Relaxed crystal structures

TaMnIr2 (I4/mmm), relaxed in r2SCAN:
{"group": "I4/mmm", "cell": {"a": 4.111, "c": 7.128}, "sites": [["Ta", "2a", 0, 0, 0], ["Mn", "2b", 0, 0, 0.5], ["Ir", "4d", 0, 0.5, 0.25]]}

NbMnIr (Imma), relaxed in r2SCAN:
{"group": "Imma", "cell": {"a": 4.868, "b": 5.268, "c": 7.082}, "sites": [["Nb", "4e", 0, 0.25, 0.6254], ["Mn", "4c", 0.25, 0.25, 0.25], ["Ir", "4a", 0, 0, 0]]}

Zr2MnIr3 (R-3m), relaxed in r2SCAN:
{"group": "R-3m", "cell": {"a": 5.334, "c": 12.043}, "sites": [["Zr", "6c", 0, 0, 0.3726], ["Mn", "3a", 0, 0, 0], ["Ir", "9d", 0.5, 0, 0.5]]}
